Relaxed structures from a DFT study of the aqueous equilibrium [CrCl4(H2O)2]⁻ ⇌ [CrCl4(OH)(H2O)]²⁻ + H⁺

They can include metastable forms and fragments. Learned potentials proposed many of the starting structures.

A dissolved species (4 Cl, 1 Cr, 4 H and 2 O atoms, charge -1, quartet), relaxed in B3LYP-D4 in a continuum of water:
11
pbc="F F F"
Cr -0.467 0.533 -0.129
Cl -1.058 2.675 0.549
Cl -2.162 0.362 -1.716
Cl 1.164 1.26 -1.676
Cl -1.699 -0.556 1.573
O 0.179 -1.41 -0.63
O 1.115 0.523 1.263
H 0.402 -1.515 -1.57
H 1.031 -0.184 1.926
H -0.489 -2.089 -0.433
H 1.985 0.401 0.844

A dissolved species (4 Cl, 1 Cr, 4 H and 2 O atoms, charge -1, quartet), relaxed in B3LYP-D4 in a continuum of water:
11
pbc="F F F"
Cr -0.575 0.529 -0.232
Cl -1.176 2.644 0.524
Cl -2.182 0.5 -1.914
Cl 1.161 1.311 -1.634
Cl -1.911 -0.636 1.333
O 0.079 -1.39 -0.82
O 0.926 0.436 1.253
H -0.001 -2.061 -0.12
H 0.85 -0.332 1.844
H 1.005 -1.409 -1.115
H 1.824 0.409 0.881

A dissolved species (4 Cl, 1 Cr, 4 H and 2 O atoms, charge -1, quartet), relaxed in B3LYP-D4 in a continuum of water:
11
pbc="F F F"
Cr -0.014 0.091 -0.041
Cl 1.813 -1.136 0.825
Cl -1.455 -1.72 0.444
Cl 1.457 1.815 -0.732
Cl -1.872 1.399 -0.704
O 0.225 -0.713 -1.918
O -0.253 0.899 1.834
H 1.052 -0.448 -2.356
H 0.197 -1.685 -1.943
H 0.012 0.311 2.562
H -1.161 1.188 2.028

A dissolved species (4 Cl, 1 Cr, 4 H and 2 O atoms, charge -1, quartet), relaxed in B3LYP-D4 in a continuum of water:
11
pbc="F F F"
Cr -0.054 -0.005 -0.077
Cl -2 0.96 -1.013
Cl 1.746 -1.118 0.978
Cl -0.116 1.563 1.691
Cl 0.159 -1.424 -1.962
O -1.312 -1.306 0.899
O 1.202 1.287 -1.067
H 1.839 1.754 -0.498
H -0.984 -1.614 1.761
H -2.204 -0.949 1.053
H 1.722 0.852 -1.765

A dissolved species (4 Cl, 1 Cr, 4 H and 2 O atoms, charge -1, quartet), relaxed in B3LYP-D4 in a continuum of water:
11
pbc="F F F"
Cr -0.034 -0.031 -0.097
Cl -1.85 0.901 -1.301
Cl 0.377 -1.545 -1.867
Cl -0.291 1.62 1.577
Cl 1.62 -1.101 1.208
O 1.34 1.217 -0.98
O -1.419 -1.267 0.789
H 2.06 0.756 -1.445
H -2.325 -0.913 0.751
H 1.764 1.833 -0.357
H -1.241 -1.47 1.723

A dissolved species (4 Cl, 1 Cr, 4 H and 2 O atoms, charge -1, quartet), relaxed in B3LYP-D4 in a continuum of water:
11
pbc="F F F"
Cr -0.542 0.187 -0.441
Cl -1.271 -2.03 -0.072
Cl -0.425 -0.049 -2.754
Cl 0.549 2.286 -0.414
Cl -2.683 1.092 -0.449
O -0.481 0.332 1.663
O 1.401 -0.612 -0.267
H 1.48 -1.517 -0.615
H -0.331 -0.525 2.097
H 0.225 0.923 1.977
H 2.079 -0.087 -0.726

A dissolved species (4 Cl, 1 Cr, 4 H and 2 O atoms, charge -1, quartet), relaxed in B3LYP-D4 in a continuum of water:
11
pbc="F F F"
Cr 0.499 -0.612 -0.198
Cl 1.655 1.097 -1.356
Cl -1.007 -1.89 1.103
Cl 2.409 -1.488 0.799
Cl 0.545 -2.117 -1.973
O -1.238 0.279 -1.001
O 0.346 0.809 1.356
H -2.007 0.24 -0.407
H -1.12 1.216 -1.234
H 0.394 1.729 1.043
H -0.477 0.737 1.869

A dissolved species with 12 outer waters (4 Cl, 1 Cr, 28 H and 14 O atoms, charge -1, quartet), relaxed in B3LYP-D4 in a continuum of water:
47
pbc="F F F"
Cr -0.589 1.595 -0.735
Cl -0.984 3.862 -0.184
Cl -1.814 1.794 -2.782
Cl 1.448 2.183 -1.857
Cl -2.505 0.87 0.483
O -0.25 -0.352 -1.163
O 0.459 1.333 0.962
H -0.628 -1.035 -0.547
H 0.578 0.399 1.306
H 0.698 -0.617 -1.336
H 1.32 1.81 1.062
O -1.46 1.952 3.422
H -0.774 2.632 3.23
H -1.76 1.66 2.539
O -1.731 -2.537 -3.517
H -1.086 -1.865 -3.837
H -2.396 -2.004 -3.022
O -0.298 -0.33 4.392
H -0.698 0.529 4.096
H 0.369 -0.086 5.052
O 0.744 -1.081 1.997
H 0.398 -0.907 2.91
H 0.083 -1.645 1.537
O -3.518 -0.846 -2.188
H -3.091 -0.009 -2.468
H -3.397 -0.829 -1.223
O 2.691 2.848 1.07
H 2.667 2.916 0.096
H 3.523 2.393 1.271
O 2.309 -0.882 -1.653
H 2.468 0.066 -1.821
H 2.705 -1.049 -0.76
O -1.078 -2.379 0.398
H -0.951 -3.106 -0.271
H -2.023 -2.357 0.607
O -0.608 -4.094 -1.608
H -1.074 -4.943 -1.616
H -1.012 -3.564 -2.348
O 0.373 3.981 2.686
H -0.063 4.034 1.808
H 1.259 3.645 2.464
O -0.004 -0.45 -4.309
H -0.487 0.268 -3.851
H 0.79 -0.582 -3.768
O 3.23 -1.348 0.888
H 2.382 -1.257 1.385
H 3.786 -0.619 1.202

A dissolved species with 12 outer waters (4 Cl, 1 Cr, 28 H and 14 O atoms, charge -1, quartet), relaxed in B3LYP-D4 in a continuum of water:
47
pbc="F F F"
Cr 0.829 0.835 -1.451
Cl 0.067 2.964 -0.696
Cl -1.228 0.47 -2.567
Cl 1.837 1.794 -3.332
Cl 0.107 -0.209 0.607
O 1.447 -0.987 -2.094
O 2.642 1.087 -0.517
H 0.954 -1.828 -1.855
H 2.663 0.896 0.458
H 2.416 -1.16 -1.975
H 3.064 1.99 -0.601
O -0.995 -3.169 0.886
H -0.607 -2.276 0.997
H -0.858 -3.622 1.732
O -5.781 -3.567 0.649
H -4.938 -3.139 0.361
H -5.976 -3.167 1.509
O -0.424 3.395 3.554
H 0.41 3.47 3.045
H -1.022 2.909 2.949
O 2.778 0.794 2.173
H 3.603 0.489 2.582
H 2.09 0.172 2.462
O 3.796 3.486 -0.337
H 3.28 3.712 0.467
H 3.528 4.143 -0.999
O -1.987 1.945 1.585
H -1.631 2.496 0.86
H -1.384 1.175 1.552
O -3.516 0.344 -0.315
H -3.18 0.881 0.431
H -2.823 0.448 -0.999
O -2.253 -2.594 -2.771
H -1.963 -1.666 -2.864
H -2.757 -2.59 -1.922
O 1.918 3.453 1.848
H 1.314 3.292 1.092
H 2.246 2.558 2.076
O 0.19 -3.29 -1.678
H -0.085 -3.418 -0.747
H -0.667 -3.138 -2.146
O -3.443 -2.423 -0.25
H -3.468 -1.438 -0.167
H -2.647 -2.71 0.25
O 4.124 -0.996 -1.67
H 3.876 -0.192 -1.166
H 4.454 -1.62 -1.004

A dissolved species (4 Cl, 1 Cr, 3 H and 2 O atoms, charge -2, quartet), relaxed in B3LYP-D4 in a continuum of water:
10
pbc="F F F"
Cr 0.345 -0.027 -0.116
Cl -0.55 2.113 -0.869
Cl 0.777 -2.203 0.81
Cl 0.988 0.98 1.973
Cl -0.421 -1.035 -2.152
O -1.635 -0.23 0.728
O 2.08 0.215 -0.86
H 2.07 -0.149 -1.758
H -2.079 0.618 0.548
H -1.575 -0.284 1.697

A dissolved species (4 Cl, 1 Cr, 3 H and 2 O atoms, charge -2, quartet), relaxed in B3LYP-D4 in a continuum of water:
10
pbc="F F F"
Cr 0.182 -0.269 -0.263
Cl -0.333 -2.598 -0.015
Cl 0.635 2.094 -0.428
Cl 1.582 -0.377 1.728
Cl -1.564 -0.028 -1.899
O 1.57 -0.645 -1.51
O -1.347 0.206 1.183
H 1.955 0.202 -1.784
H -0.89 0.37 2.027
H -1.79 1.043 0.96

A dissolved species (4 Cl, 1 Cr, 3 H and 2 O atoms, charge -2, quartet), relaxed in B3LYP-D4 in a continuum of water:
10
pbc="F F F"
Cr -0.511 0.155 -0.058
Cl -0.26 -0.469 -2.372
Cl -2.818 0.606 -0.247
Cl 0.151 2.47 -0.568
Cl -0.453 0.626 2.296
O 1.611 -0.13 0.044
O -0.72 -1.702 0.381
H 1.871 -0.572 -0.785
H -0.856 -1.752 1.34
H 1.984 0.768 -0.031

A dissolved species (4 Cl, 1 Cr, 3 H and 2 O atoms, charge -2, quartet), relaxed in B3LYP-D4 in a continuum of water:
10
pbc="F F F"
Cr -0.357 -0.11 -0.185
Cl -0.018 1.305 -2.099
Cl -2.326 1.12 0.417
Cl 1.687 -1.273 -0.711
Cl -0.398 -1.213 1.982
O -1.377 -1.433 -1.098
O 0.839 1.333 0.89
H -0.756 -2.078 -1.468
H 0.98 0.949 1.775
H 1.725 1.401 0.496

A dissolved species (4 Cl, 1 Cr, 3 H and 2 O atoms, charge -2, quartet), relaxed in B3LYP-D4 in a continuum of water:
10
pbc="F F F"
Cr -0.415 -0.002 0.043
Cl 0.789 2.085 0.006
Cl -1.506 -2.137 0.066
Cl 0.429 -0.418 2.286
Cl -0.816 0.217 -2.319
O -2.001 0.895 0.593
O 1.421 -0.984 -0.529
H -1.796 1.84 0.661
H 1.937 -1.089 0.291
H 1.957 -0.407 -1.098

A dissolved species (4 Cl, 1 Cr, 3 H and 2 O atoms, charge -2, quartet), relaxed in B3LYP-D4 in a continuum of water:
10
pbc="F F F"
Cr 0.174 0.541 0.005
Cl -1.617 1.825 -0.927
Cl -0.72 0.906 2.267
Cl 1.802 -1.034 0.858
Cl 1.662 2.368 0.114
O 0.689 -0.01 -1.76
O -1.176 -1.125 0.049
H 1.502 -0.53 -1.674
H -1.676 -1.015 0.879
H -0.64 -1.926 0.189

A dissolved species (4 Cl, 1 Cr, 3 H and 2 O atoms, charge -2, quartet), relaxed in B3LYP-D4 in a continuum of water:
10
pbc="F F F"
Cr -0.541 0.078 0.184
Cl -0.487 2.157 -1.025
Cl -2.897 -0.087 0.07
Cl -0.269 -2.038 1.322
Cl -0.58 1.238 2.324
O 1.585 0.206 0.329
O -0.226 -0.81 -1.5
H -0.378 -0.156 -2.199
H 1.923 -0.155 -0.51
H 1.87 -0.432 1.006

A dissolved species with 12 outer waters (4 Cl, 1 Cr, 27 H and 14 O atoms, charge -2, quartet), relaxed in B3LYP-D4 in a continuum of water:
46
pbc="F F F"
Cr -1.463 0.104 -0.478
Cl -1.439 -0.825 -2.692
Cl -3.816 0 -0.388
Cl -1.533 2.39 -1.43
Cl -1.345 0.922 1.794
O 0.574 0.279 -0.54
O -1.234 -1.693 0.206
H 1.032 0.005 -1.369
H -1.435 -2.32 -0.506
H 1.07 1.059 -0.17
O -3.722 -1.213 4.124
H -4.389 -1.814 4.488
H -3.189 -1.776 3.505
O 1.193 -2.271 1.17
H 1.486 -1.435 1.599
H 0.298 -2.041 0.779
O 0.244 -3.703 3.306
H 0.667 -3.248 2.534
H 0.373 -4.65 3.142
O 2.765 -2.523 -1.067
H 2.201 -2.462 -0.252
H 2.742 -3.457 -1.321
O 1.155 2.091 -3.265
H 0.342 2.147 -2.72
H 1.426 1.155 -3.198
O 1.715 0.179 2.463
H 2.091 0.835 1.842
H 0.755 0.37 2.41
O 3.173 3.214 -1.791
H 3.134 4.179 -1.866
H 2.443 2.879 -2.372
O 1.71 -0.724 -2.825
H 2.129 -1.434 -2.271
H 0.81 -1.05 -3.028
O -2.277 -2.766 2.418
H -1.942 -2.309 1.595
H -1.464 -3.146 2.818
O 2.053 2.256 0.521
H 2.523 2.644 -0.258
H 1.364 2.916 0.766
O -3.977 2.042 -3.515
H -3.644 2.596 -4.237
H -3.256 2.055 -2.852
O -0.19 3.807 1.12
H -0.576 3.032 1.58
H -0.576 3.708 0.227

A dissolved species with 12 outer waters (4 Cl, 1 Cr, 27 H and 14 O atoms, charge -2, quartet), relaxed in B3LYP-D4 in a continuum of water:
46
pbc="F F F"
Cr 0 -0.354 0.682
Cl -0.154 -0.277 -1.739
Cl -2.219 0.452 0.877
Cl 0.947 1.907 0.811
Cl 0.108 -0.622 3.071
O 1.94 -0.988 0.545
O -0.541 -2.21 0.579
H 2.009 -1.906 0.175
H -0.52 -2.572 1.479
H 2.628 -0.426 0.087
O 3.862 0.421 -0.654
H 3.443 0.739 -1.496
H 3.993 1.224 -0.125
O 1.593 -3.514 -0.407
H 1.615 -3.363 -1.377
H 0.701 -3.176 -0.124
O -1.174 2.601 -2.869
H -1.789 2.862 -2.139
H -0.93 1.684 -2.636
O -0.765 4.667 0.609
H -0.293 5.197 -0.052
H -0.215 3.865 0.712
O -3.119 -2.869 0.348
H -2.161 -2.586 0.314
H -3.094 -3.834 0.258
O -1.134 -4.627 3.212
H -0.867 -4.758 2.29
H -1.709 -3.826 3.19
O 1.312 3.495 -2.026
H 1.286 3.109 -1.129
H 0.412 3.289 -2.379
O 2.516 1.153 -2.908
H 1.744 0.6 -2.679
H 2.192 2.063 -2.702
O -2.746 3.195 -0.684
H -2.613 2.341 -0.22
H -2.126 3.805 -0.223
O -2.754 -2.341 3.103
H -3.009 -2.463 2.16
H -2.058 -1.657 3.079
O 1.488 -2.692 -3.103
H 0.986 -1.914 -2.785
H 2.34 -2.33 -3.391
O -0.527 2.464 3.71
H -0.485 1.487 3.699
H -0.113 2.683 2.856
